Relaxed structures: amorphous SiO2/HfO2 with an oxide layer of 50% Ce and 50% Yb

Each slab has the added oxide between SiO2 below and HfO2 above. Learned potentials melted, quenched and relaxed it. DFT then relaxed only its middle, for up to 12 steps.

A slab (Ce4Hf24O110Si24Yb4), relaxed in r2SCAN:
166
Lattice="10.5 0 0 0 10.5 0 0 0 29" pbc="T T F"
O 5.556 5.339 5.195
O 2.915 6.08 5.221
O 3.831 10.454 5.234
O 4.749 7.971 5.315
O 6.627 9.704 5.338
O 1.243 9.675 5.469
O 7.293 3.114 5.747
Si 4.431 6.442 5.7
O 9.223 9.119 5.737
Si 5.069 9.499 5.774
O 1.045 4.351 5.855
O 0.517 7.113 5.854
Si 2.395 0.167 6.032
O 1.891 1.73 6.087
Si 1.555 5.878 6.111
O 9.864 2.401 6.158
Si 6.113 4.17 6.193
Si 0.204 8.68 6.245
Si 7.862 9.688 6.415
Si 0.844 2.901 6.592
Si 8.362 2.306 6.724
O 4.822 3.277 6.665
O 8.015 0.734 6.903
O 4.457 6.346 7.314
O 5.171 9.845 7.373
O 6.718 4.893 7.532
O 2.683 10.059 7.519
O 7.599 8.615 7.63
O 1.917 5.953 7.692
O 0.293 8.938 7.852
Si 4.509 2.993 8.245
O 8.348 3.036 8.195
O 0.941 3.118 8.205
O 3.85 1.557 8.444
Si 3.371 5.82 8.377
Si 4.021 10.445 8.354
Si 9.136 8.701 8.566
Si 7.117 3.914 8.775
O 3.652 4.265 8.794
O 5.885 2.927 9.061
O 9.245 7.316 9.384
O 8.883 10 9.49
Si 0.71 2.812 9.814
O 3.491 6.618 9.753
O 4.341 10.093 9.882
O 0.197 1.272 10.059
O 7.529 4.468 10.242
Si 9.256 0.671 10.547
O 10.058 3.745 10.494
O 0.981 6.297 10.474
O 8.234 1.924 10.677
O 2.06 3.084 10.697
Si 9.995 6.873 10.781
Si 2.43 6.821 10.959
Si 8.579 3.471 11.122
O 2.424 8.424 11.167
Si 4.846 0.31 11.262
O 4.762 1.923 11.385
O 10.294 8.252 11.6
O 6.254 10.078 11.631
O 9.083 5.987 11.718
O 9.139 0.016 12.035
Ce 3.48 3.46 12.2
O 2.941 5.962 12.252
Si 2.545 9.389 12.438
O 3.89 10.255 12.437
Yb 7.255 5.772 12.65
O 7.855 8.253 12.639
Si 9.354 9.031 12.633
O 1.355 10.464 12.605
O 8.138 3.684 12.656
O 5.409 7.655 12.795
Si 6.365 8.978 12.827
O 5.041 4.991 13.515
O 2.471 2.245 13.633
O 10.387 1.964 13.703
O 2.682 8.41 13.716
Si 1.218 1.123 13.755
Hf 3.945 6.768 13.98
O 9.827 8.989 14.153
O 6.434 9.67 14.282
Yb 8.457 2.167 14.599
O 1.046 4.706 14.721
O 7.66 5.669 14.671
O 6.591 2.952 15.092
O 1.445 0.433 15.221
Hf 5.919 4.672 15.443
Yb 9.649 5.395 15.544
O 5.291 6.873 15.524
O 2.801 6.979 15.721
Ce 1.409 8.734 15.707
Ce 7.941 8.932 15.657
O 8.673 0.31 15.814
Ce 1.741 3.259 15.897
O 9.382 3.372 16.068
O 3.951 4.109 16.052
O 9.655 7.42 16.158
O 3.292 9.21 17.008
Hf 4.24 7.406 17.17
O 3.155 1.897 17.427
O 0.775 4.866 17.462
O 6.005 5.018 17.49
O 0.613 2.112 17.637
O 0.543 8.926 17.587
O 5.718 8.932 17.56
Yb 9.934 0.3 17.795
O 5.588 1.987 17.817
O 8.769 5.516 17.759
Hf 4.362 0.255 17.965
Hf 4.382 3.65 18.006
O 8.421 9.111 17.996
Hf 9.604 3.561 18.158
Hf 9.674 7.395 18.233
O 8.499 1.74 18.279
O 3.378 5.983 18.302
Hf 1.735 5.301 19.238
Hf 7.063 5.468 19.226
Hf 1.841 1.766 19.306
Hf 6.901 2.102 19.326
O 2.898 3.596 19.337
Hf 6.815 8.749 19.279
O 3.254 0.347 19.485
O 8.113 3.795 19.534
O 5.987 0.158 19.6
O 0.488 6.883 19.598
O 5.641 7.135 19.59
O 8.152 7.19 19.556
O 0.327 0.453 19.701
O 0.389 3.679 19.747
O 5.628 3.77 19.714
O 1.594 1.935 21.365
O 6.844 1.935 21.363
O 1.595 5.435 21.367
O 6.845 5.436 21.365
O 1.598 8.93 21.37
O 6.846 8.933 21.366
O 4.318 1.943 21.559
O 9.567 1.934 21.557
O 4.316 5.446 21.561
O 9.568 5.438 21.561
O 4.318 8.94 21.561
O 9.569 8.934 21.56
Hf 0.183 0.185 21.848
Hf 5.433 0.191 21.847
Hf 0.183 3.686 21.848
Hf 5.433 3.694 21.847
Hf 5.435 7.192 21.849
Hf 0.187 7.186 21.852
Hf 2.847 1.941 22.949
Hf 8.095 1.934 22.948
Hf 2.847 5.442 22.953
Hf 8.098 5.435 22.95
Hf 2.85 8.939 22.954
Hf 8.099 8.934 22.95
O 1.552 0.191 23.323
O 6.8 0.189 23.322
O 1.551 3.691 23.323
O 6.801 3.689 23.321
O 1.556 7.186 23.328
O 6.806 7.187 23.323
O 3.993 0.193 23.372
O 9.243 0.185 23.372
O 3.994 3.693 23.373
O 9.243 3.683 23.371
O 3.999 7.193 23.38
O 9.247 7.187 23.378

A slab (Ce4Hf24O110Si24Yb4), relaxed in r2SCAN:
166
Lattice="10.5 0 0 0 10.5 0 0 0 29" pbc="T T F"
O 7.792 6.409 5.166
O 9.318 0.576 5.28
O 6.5 4.325 5.319
O 5.131 6.697 5.274
O 0.735 9.336 5.304
O 4.4 3.028 5.356
O 9.634 3.344 5.45
O 1.735 3.892 5.542
O 7.236 1.981 5.605
O 2.828 7.731 5.564
Si 6.416 5.857 5.741
O 10.344 5.91 5.657
Si 8.843 1.992 5.94
Si 5.953 2.95 5.921
O 9.013 8.357 5.92
Si 9.833 9.723 6.016
Si 0.259 4.372 6.061
Si 9.035 6.769 6.122
Si 2.049 9.017 6.161
Si 3.193 3.701 6.27
O 2.794 10.474 6.269
Si 3.943 6.858 6.377
O 3.531 5.275 6.751
O 3.059 2.506 7.392
O 6.294 5.914 7.37
O 9.304 1.963 7.509
O 5.747 2.725 7.51
Si 2.815 0.906 7.621
O 4.352 7.884 7.613
O 1.593 8.544 7.644
O 9.842 10.011 7.616
O 0.318 4.396 7.688
O 8.743 6.346 7.694
Si 10.226 0.905 8.343
O 1.346 0.961 8.312
O 3.918 0.04 8.507
Si 7.461 5.685 8.472
O 7.516 4.09 8.789
Si 4.225 8.934 8.855
Si 6.121 3.258 8.996
Si 0.873 4.865 9.147
O 1.219 6.443 9.105
Si 1.574 7.992 9.15
O 2.189 3.951 9.431
O 4.869 4.21 9.36
O 3.041 8.277 9.743
O 7.17 6.575 9.793
O 5.471 9.05 9.841
O 9.841 0.669 9.905
O 0.678 8.95 10.063
O 6.268 2.212 10.227
Si 3.566 3.99 10.305
O 10.366 4.659 10.401
O 8.651 8.656 10.355
Si 9.846 9.647 10.656
O 3.757 2.399 10.902
Si 7.747 7.468 11.053
O 3.522 5.157 11.334
Ce 1.582 1.179 11.428
Si 5.289 1.936 11.54
Si 5.377 9.213 11.483
O 5.358 0.33 11.81
O 6.706 8.395 11.921
O 1.142 3.059 11.979
Si 0.223 4.459 12.011
O 8.414 6.483 12.095
O 10.217 10.108 12.139
O 4.149 8.56 12.242
O 9.389 3.917 12.81
O 0.942 5.674 12.763
Yb 3.543 6.53 12.846
O 2.345 0.243 12.893
O 5.481 2.781 12.877
Yb 7.472 5.51 13.693
O 5.373 5.85 13.731
O 9.322 1.446 14.186
Si 9.366 3.072 14.285
O 2.996 4.919 14.29
Ce 10.062 9.9 14.455
O 3.396 7.979 14.66
O 10.237 7.675 14.815
Ce 3.48 10.039 14.78
O 0.356 3.39 14.946
Ce 4.481 3.678 14.858
O 8.063 3.807 14.887
Yb 1.039 5.7 14.999
O 3.324 1.77 15.194
O 7.35 7.036 15.166
O 1.267 0.19 15.529
Yb 5.195 7.124 15.66
O 5.275 9.524 16.015
Hf 1.526 2.137 16.26
O 5.381 5.068 16.334
Hf 8.913 7.303 16.328
O 8.995 9.566 16.27
O 9.915 5.556 16.437
O 2.315 6.409 16.618
O 2.469 3.854 16.708
O 0.063 2.817 17.61
O 4.833 2.757 17.587
Si 2.43 5.186 17.633
O 4.824 7.664 17.748
O 7.702 5.709 17.765
O 10.407 8.019 17.811
O 7.623 8.224 17.916
O 7.735 3.208 18.013
Hf 5.771 9.454 18.012
O 2.138 1.357 18.098
Hf 5.986 4.345 18.092
Hf 9.396 4.492 18.076
Hf 9.142 9.592 18.316
O 7.351 0.216 18.538
O 1.092 5.243 18.629
O 3.739 5.21 18.621
O 4.502 0.086 18.922
Hf 4.04 1.945 19.185
O 9.754 0.681 19.32
Hf 0.729 2.072 19.383
Hf 0.546 7.06 19.442
Hf 7.819 1.899 19.498
Hf 4.283 6.95 19.508
Hf 7.601 6.884 19.492
O 9.374 5.844 19.623
O 5.977 5.682 19.674
O 2.425 7.799 19.835
O 5.949 2.816 19.902
O 9.466 3.155 19.949
O 5.937 8.299 19.943
O 2.445 2.966 20.023
O 9.335 8.384 19.999
O 0.685 1.837 21.6
O 4.182 1.838 21.6
O 7.683 1.838 21.602
O 0.685 7.088 21.592
O 4.185 7.089 21.592
O 7.686 7.089 21.594
O 0.685 4.364 21.79
O 4.182 4.364 21.787
O 7.684 4.365 21.79
O 0.684 9.616 21.79
O 4.19 9.617 21.789
O 7.688 9.618 21.786
Hf 2.433 3.246 22.082
Hf 5.932 3.249 22.08
Hf 9.433 3.249 22.081
Hf 2.437 8.501 22.073
Hf 5.938 8.501 22.073
Hf 9.435 8.5 22.076
Hf 0.685 0.584 23.184
Hf 4.187 0.584 23.183
Hf 7.687 0.585 23.183
Hf 0.686 5.836 23.177
Hf 4.184 5.837 23.176
Hf 7.685 5.837 23.177
O 2.433 7.129 23.545
O 5.935 7.132 23.547
O 9.438 7.13 23.549
O 2.433 1.877 23.558
O 5.93 1.881 23.556
O 9.437 1.879 23.556
O 2.435 4.687 23.607
O 5.933 4.691 23.602
O 9.434 4.689 23.605
O 2.438 9.935 23.603
O 5.94 9.938 23.605
O 9.433 9.936 23.608

A slab (Ce4Hf24O110Si24Yb4), relaxed in r2SCAN:
166
Lattice="10.5 0 0 0 10.5 0 0 0 29" pbc="T T F"
O 3.676 7.601 5.081
O 3.082 10.198 5.214
O 5.307 5.463 5.296
O 2.122 2.226 5.377
O 2.661 4.949 5.371
O 0.123 4.007 5.572
O 5.762 9.239 5.587
Si 3.829 6.07 5.678
O 0.396 0.261 5.805
O 7.866 4.524 5.829
O 7.292 7.121 5.821
Si 4.127 9.036 5.76
O 8.884 2.026 5.93
Si 1.704 3.715 5.934
O 8.358 9.813 5.884
Si 1.979 0.696 5.953
Si 6.698 5.622 6.177
Si 9.169 3.607 6.255
Si 7.172 8.71 6.253
Si 9.377 0.523 6.383
O 3.804 6.419 7.26
O 4.008 9.13 7.376
O 2.336 0.606 7.548
O 1.901 3.538 7.536
O 6.119 5.39 7.728
O 9.402 3.874 7.84
O 7.287 8.563 7.887
O 9.405 0.626 8.01
O 8.967 6.445 8.123
Si 3.455 10.267 8.372
Si 4.685 5.792 8.452
Si 9.754 5.168 8.745
O 0.86 5.498 8.797
Si 8.414 7.812 8.798
O 4.608 0.813 8.894
Si 1.956 4.242 8.958
O 3.527 4.708 9.119
Si 8.992 0.1 9.442
O 9.308 8.992 9.453
O 7.391 0.401 9.631
O 2.722 9.682 9.671
O 4.91 6.699 9.776
Si 5.858 0.854 9.986
O 1.233 3.173 10.02
O 7.541 7.165 9.983
O 9.434 5.311 10.321
O 10.124 0.735 10.452
O 5.892 2.334 10.731
Si 0.13 2.282 10.909
O 9.142 2.96 10.891
O 1.065 8.072 10.944
Si 2.349 9.027 11.104
O 5.296 0.12 11.352
Si 4.729 7.045 11.354
Si 7.578 6.669 11.494
O 3.685 8.225 11.577
Yb 0.155 6.356 11.729
O 7.453 5.07 11.907
O 6.189 7.389 12.022
Si 5.131 1.646 12.057
Si 8.664 3.969 12.085
O 3.674 2.124 12.347
O 4.198 5.815 12.296
O 8.792 7.402 12.295
O 1.937 10.059 12.305
O 0.662 2.115 12.407
O 9.93 4.603 12.909
Ce 10.215 9.624 12.934
O 8.07 0.063 13.124
O 8.259 2.808 13.252
O 5.948 1.626 13.459
O 0.746 7.389 13.475
Yb 2.354 1.27 13.675
Si 7.509 1.436 13.807
Si 4.247 5.91 13.918
O 0.263 0.655 14.412
Yb 10.315 2.873 14.4
O 2.685 6.023 14.436
Ce 7.323 8.386 14.391
O 5.26 6.991 14.566
O 4.598 4.533 14.729
O 9.477 8.88 14.708
O 1.861 3.116 14.77
Si 1.302 6.813 14.847
O 7.853 6.526 15.346
O 7.763 1.44 15.403
O 2.513 0.122 15.547
O 0.516 5.502 15.52
O 7.861 4.194 16.043
Hf 2.87 4.296 15.988
O 1.4 7.92 15.975
Yb 6.007 5.485 16.151
O 7.104 8.901 16.277
Hf 9.241 5.622 16.44
Ce 0.862 9.98 16.369
O 10.153 2.518 16.574
O 3.989 2.855 16.693
O 3.741 6.066 16.886
Ce 7.88 2.494 17.311
O 6.081 6.777 17.9
O 9.014 6.909 17.887
O 9.215 9.654 17.918
O 2.038 4.097 17.976
Hf 4.121 7.677 18.014
O 5.993 4.204 18.067
O 2.603 9.03 18.064
O 9.484 4.436 18.15
Hf 7.567 8.355 18.188
O 5.607 9.176 18.259
Hf 0.403 2.862 18.411
Hf 4.566 2.786 18.517
O 1.018 0.919 18.64
O 6.208 1.575 18.584
O 9.153 1.907 19.092
O 3.84 1.132 19.441
Hf 9.531 0.033 19.623
O 3.939 6.516 19.585
Hf 2.37 10.196 19.631
Hf 2.231 5.295 19.71
Hf 6.025 5.512 19.671
Hf 9.239 5.727 19.727
O 0.657 6.4 19.686
Hf 5.613 10.489 19.695
O 7.558 6.9 19.918
O 7.608 9.664 19.972
O 4.146 4.012 20.101
O 0.723 3.825 20.2
O 7.618 4.33 20.186
O 0.586 9.39 20.225
O 4.085 9.22 20.252
O 2.354 5.245 21.802
O 5.856 5.248 21.804
O 9.345 5.246 21.806
O 2.352 10.494 21.798
O 5.852 10.497 21.792
O 9.343 10.496 21.794
O 2.357 2.716 21.991
O 5.853 2.719 21.996
O 9.352 2.72 21.994
O 2.355 7.966 21.994
O 5.858 7.966 21.997
O 9.354 7.966 21.994
Hf 0.605 3.833 22.283
Hf 4.105 3.833 22.285
Hf 7.603 3.836 22.288
Hf 0.604 9.081 22.279
Hf 4.107 9.08 22.278
Hf 7.605 9.082 22.278
Hf 2.354 1.244 23.381
Hf 5.853 1.242 23.381
Hf 9.351 1.245 23.38
Hf 2.356 6.496 23.386
Hf 5.857 6.495 23.39
Hf 9.354 6.496 23.39
O 0.605 2.389 23.803
O 4.102 2.389 23.81
O 7.603 2.391 23.81
O 0.606 5.199 23.758
O 4.105 5.199 23.76
O 7.602 5.199 23.768
O 0.605 7.642 23.808
O 4.106 7.641 23.808
O 7.607 7.644 23.812
O 0.597 10.449 23.751
O 4.106 10.446 23.751
O 7.599 10.449 23.752

A slab (Ce4Hf24O110Si24Yb4), relaxed in r2SCAN:
166
Lattice="10.5 0 0 0 10.5 0 0 0 29" pbc="T T F"
O 2.317 4.683 5.014
O 4.77 3.497 5.207
O 10.159 4.002 5.176
O 4.715 6.122 5.284
O 7.372 3.883 5.566
Si 3.841 4.795 5.606
O 1.594 2.268 5.787
Si 1.159 3.825 5.802
O 6.919 7.622 5.818
O 6.469 1.469 6.039
Si 6.066 3.047 6.09
Si 8.874 3.632 6.128
O 2.811 0.039 6.16
O 8.157 9.908 6.16
Si 5.41 7.195 6.294
O 8.982 2.022 6.421
O 4.389 8.449 6.362
O 9.612 7.793 6.574
Si 7.846 0.887 6.717
Si 8.081 8.376 6.702
Si 2.26 1.358 6.936
Si 3.17 9.232 7.053
O 3.602 4.779 7.205
O 1.856 8.238 7.22
O 1.033 4.197 7.389
O 8.996 4.578 7.45
O 3.384 2.216 7.748
O 5.712 3.369 7.662
Si 0.318 7.854 7.695
O 5.585 6.609 7.809
O 1.217 0.791 8.039
Si 4.162 3.597 8.148
O 7.768 0.681 8.302
Si 10.361 4.846 8.303
O 7.567 8.204 8.261
O 3.718 9.927 8.429
O 0.245 6.421 8.469
O 10.392 9.069 8.671
Si 0.323 0.148 9.205
Si 5.255 6.702 9.395
O 9.752 1.294 9.587
O 10.189 3.906 9.595
O 5.569 0.722 9.733
O 4.065 3.727 9.741
O 5.691 8.439 9.669
Si 4.675 9.868 9.746
Si 7.215 0.951 9.769
Si 7.445 8.609 9.79
O 3.702 6.72 9.896
O 6.151 5.734 10.251
O 7.668 10.047 10.448
O 1.266 0.088 10.549
O 7.727 2.305 10.462
Si 9.439 2.77 10.566
O 8.126 7.662 10.865
O 1.329 6.356 11.247
O 4.145 9.578 11.244
Si 3.791 3.386 11.307
Si 2.893 6.367 11.309
O 2.676 2.205 11.471
O 8.828 4.022 11.632
Si 1.313 1.28 11.67
O 0.028 2.246 11.713
O 3.385 4.882 11.908
Ce 6.982 4.682 12.118
O 4.993 3.087 12.333
O 5.994 7.679 12.281
O 3.474 7.375 12.476
Si 7.647 7.899 12.454
Si 4.615 8.526 12.464
O 1.446 0.572 13.117
Yb 0.3 6.271 13.103
O 8.287 6.56 13.092
O 7.814 9.311 13.137
O 0.252 8.304 13.529
O 4.793 9.443 13.765
O 6.162 5.029 14.041
Ce 3.554 0.91 14.235
Yb 3.923 4.608 14.224
O 1.944 5.374 14.324
O 9.711 4.912 14.37
Hf 0.311 9.899 14.501
O 2.97 2.832 14.798
Yb 6.739 9.727 14.932
O 2.216 10.042 15.296
O 8.878 10.476 15.317
O 5.349 1.005 15.384
Ce 8.152 5.77 15.506
O 0.033 1.913 15.581
Yb 0.827 3.936 15.601
O 7.842 7.887 15.564
Si 9.233 1.306 16.3
O 0.214 8.835 16.256
O 7.894 2.168 16.489
O 5.223 4.09 16.829
O 9.626 4.767 16.78
O 4.065 8.523 16.846
Hf 8.86 8.939 17.138
Hf 2.146 8.953 17.052
O 6.911 9.736 17.149
Ce 5.849 2.053 17.349
O 1.692 4.429 17.559
O 9.605 0.456 17.666
O 8.969 7.02 17.764
O 1.84 0.051 18.146
O 6.3 6.904 18.055
O 1.449 7.261 18.058
Hf 10.484 5.658 18.338
Hf 5.397 8.957 18.307
O 4.9 0.404 18.608
Hf 5.488 5.155 18.561
O 6.804 3.413 18.861
O 10.387 3.626 19.025
O 3.533 2.435 19.134
O 8.962 9.022 19.234
O 3.751 5.667 19.279
Hf 1.936 3.613 19.382
O 3.603 8.863 19.451
Hf 10.191 0.132 19.612
Hf 3.043 0.49 19.639
Hf 7.776 7.188 19.636
Hf 2.546 7.188 19.736
O 9.064 5.581 19.834
Hf 8.583 3.522 19.87
O 8.986 1.641 20.094
O 1.273 1.679 20.135
O 1.277 5.519 20.125
O 6.378 8.652 20.08
O 6.503 5.573 20.23
O 1.06 9.091 20.228
O 2.463 0.177 21.77
O 7.715 0.17 21.778
O 2.461 3.679 21.774
O 7.712 3.676 21.777
O 2.457 7.186 21.772
O 7.709 7.175 21.776
O 5.189 0.177 21.971
O 10.438 0.178 21.965
O 5.189 3.677 21.971
O 10.436 3.679 21.966
O 5.184 7.177 21.968
O 10.433 7.18 21.966
Hf 1.054 1.928 22.255
Hf 6.304 1.926 22.264
Hf 1.05 5.431 22.256
Hf 6.301 5.429 22.262
Hf 1.053 8.929 22.254
Hf 6.302 8.927 22.261
Hf 3.716 0.176 23.355
Hf 8.971 0.174 23.357
Hf 3.717 3.676 23.358
Hf 8.969 3.676 23.359
Hf 3.714 7.179 23.356
Hf 8.966 7.177 23.358
O 2.425 1.93 23.727
O 7.678 1.929 23.733
O 2.421 5.433 23.727
O 7.675 5.429 23.732
O 2.424 8.933 23.728
O 7.675 8.926 23.734
O 4.865 1.926 23.784
O 10.118 1.926 23.779
O 4.862 5.428 23.784
O 10.115 5.428 23.781
O 4.864 8.925 23.784
O 10.117 8.928 23.781

A slab (Ce4Hf24O110Si24Yb4), relaxed in r2SCAN:
166
Lattice="10.5 0 0 0 10.5 0 0 0 29" pbc="T T F"
O 1.498 8.148 5.014
O 4.139 8.991 5.144
O 9.318 9.075 5.116
O 3.448 6.298 5.434
O 6.758 9.815 5.384
Si 2.994 7.885 5.617
Si 0.307 8.926 5.805
O 0.81 10.486 5.909
Si 8.231 9.89 6.042
Si 5.265 9.789 6.07
O 5.073 0.924 6.245
O 8.931 0.849 6.434
O 4.364 3.748 6.475
O 0.397 2.699 6.686
Si 3.603 5.219 6.695
Si 0.012 1.104 6.797
Si 4.455 2.186 7.082
O 2.082 4.79 7.125
O 2.825 8.132 7.225
O 10.45 8.149 7.224
O 2.952 1.601 7.28
O 5.263 8.869 7.447
O 8.076 9.159 7.475
Si 1.056 3.74 7.795
O 4.382 6.175 7.803
O 8.307 6.559 7.895
Si 4.171 7.804 8.083
Si 9.045 8.014 8.053
O 0.596 0.721 8.295
O 5.297 2.321 8.48
Si 2.056 1.378 8.613
O 6.665 4.502 8.596
O 10.365 4.466 8.602
O 1.817 2.917 9.037
Si 7.436 5.868 9.05
Si 5.74 3.557 9.503
O 2.858 0.276 9.62
O 6.42 7.094 9.575
O 3.672 8.014 9.556
O 9.28 8.164 9.637
O 8.503 5.357 10.142
Si 10.09 4.923 10.186
O 4.727 4.591 10.358
Si 3.393 9.407 10.424
O 6.651 2.927 10.699
O 0.633 5.988 10.769
Si 5.978 8.113 10.812
O 5.022 9.46 10.822
O 10.04 3.651 11.241
Si 8.868 8.261 11.183
O 7.347 8.817 11.331
O 2.46 8.79 11.541
Si 4.713 5.446 11.792
O 10.002 9.199 11.826
O 5.4 6.984 11.88
O 9.507 1.256 12.141
O 8.844 6.888 12.054
Si 6.52 3.148 12.284
Yb 1.634 7.03 12.316
Si 9.594 2.821 12.522
O 3.301 5.615 12.519
O 5.746 4.531 12.725
O 1.369 0.322 12.761
Si 10.292 10.48 12.762
O 5.646 1.961 12.864
O 8.001 3.188 13.013
O 3.901 0.126 13.443
Si 8.974 6.88 13.671
O 10.417 3.074 13.903
O 0.089 6.972 13.938
Si 2.368 10.311 13.94
Si 5.185 0.95 14.027
O 8.051 8.127 14.149
O 2.244 8.695 14.247
O 9.877 10.153 14.274
Yb 6.049 8.373 14.404
O 6.413 10.472 14.375
O 8.522 5.594 14.525
O 1.907 0.903 15.148
O 4.733 6.82 15.139
O 4.698 1.861 15.285
Yb 8.159 3.7 15.29
Ce 4.094 4.709 15.389
O 2.29 5.996 15.502
Hf 0.5 2.433 15.757
O 9.208 1.654 15.912
Hf 3.165 7.879 15.893
Ce 8.524 9.924 15.908
O 6.135 4.152 15.978
O 3.769 9.775 15.996
Ce 0.136 6.461 16.204
O 2.477 3.23 16.28
O 9.953 4.152 16.367
O 6.598 8.752 16.403
O 9.49 8.084 16.522
Hf 3.397 1.149 16.642
O 1.651 7.994 17.228
O 4.104 5.119 17.808
O 1.719 0.394 17.89
O 4.245 8.028 17.932
O 0.744 2.678 18.046
O 4.186 2.539 18.073
O 7.981 2.72 18.071
O 8.103 5.337 18.136
O 7.683 10.466 18.051
O 0.869 5.295 18.205
O 4.375 0.054 18.259
Ce 6.17 3.913 18.278
Hf 6.038 9.254 18.254
Hf 2.509 3.854 18.464
Hf 9.614 3.893 18.522
Hf 2.674 9.205 18.548
O 6.446 7.675 19.357
O 9.696 7.555 19.476
Yb 4.357 6.524 19.6
Hf 0.838 1.217 19.682
Hf 7.979 1.169 19.668
Hf 8.031 6.53 19.743
Hf 4.397 1.351 19.822
Hf 0.844 6.544 19.81
O 6.157 2.346 19.857
O 2.552 2.437 19.933
O 9.639 2.433 19.936
O 2.443 7.726 19.867
O 2.63 5.107 20.117
O 6.148 5.18 20.11
O 9.71 10.48 20.138
O 9.671 5.091 20.224
O 6.104 10.344 20.161
O 2.619 10.389 20.233
O 0.898 1.033 21.827
O 4.383 1.025 21.821
O 7.903 1.027 21.826
O 0.9 6.282 21.822
O 4.399 6.278 21.825
O 7.881 6.281 21.827
O 4.392 3.749 22.008
O 0.893 3.759 22.024
O 7.888 3.755 22.014
O 0.898 9.005 22.014
O 4.396 9.001 22.016
O 7.9 9.005 22.024
Hf 2.646 4.872 22.305
Hf 6.138 4.874 22.309
Hf 9.64 4.87 22.307
Hf 2.647 10.123 22.307
Hf 6.146 10.116 22.306
Hf 9.65 10.124 22.313
Hf 0.894 2.286 23.41
Hf 4.39 2.285 23.403
Hf 7.891 2.288 23.405
Hf 0.898 7.538 23.405
Hf 4.395 7.534 23.409
Hf 7.894 7.534 23.411
O 2.642 0.994 23.782
O 6.141 0.994 23.769
O 9.648 0.996 23.784
O 2.647 3.437 23.833
O 6.138 3.435 23.833
O 9.636 3.435 23.832
O 2.647 6.245 23.776
O 6.14 6.242 23.787
O 9.643 6.245 23.773
O 2.645 8.687 23.835
O 6.145 8.684 23.836
O 9.65 8.684 23.836
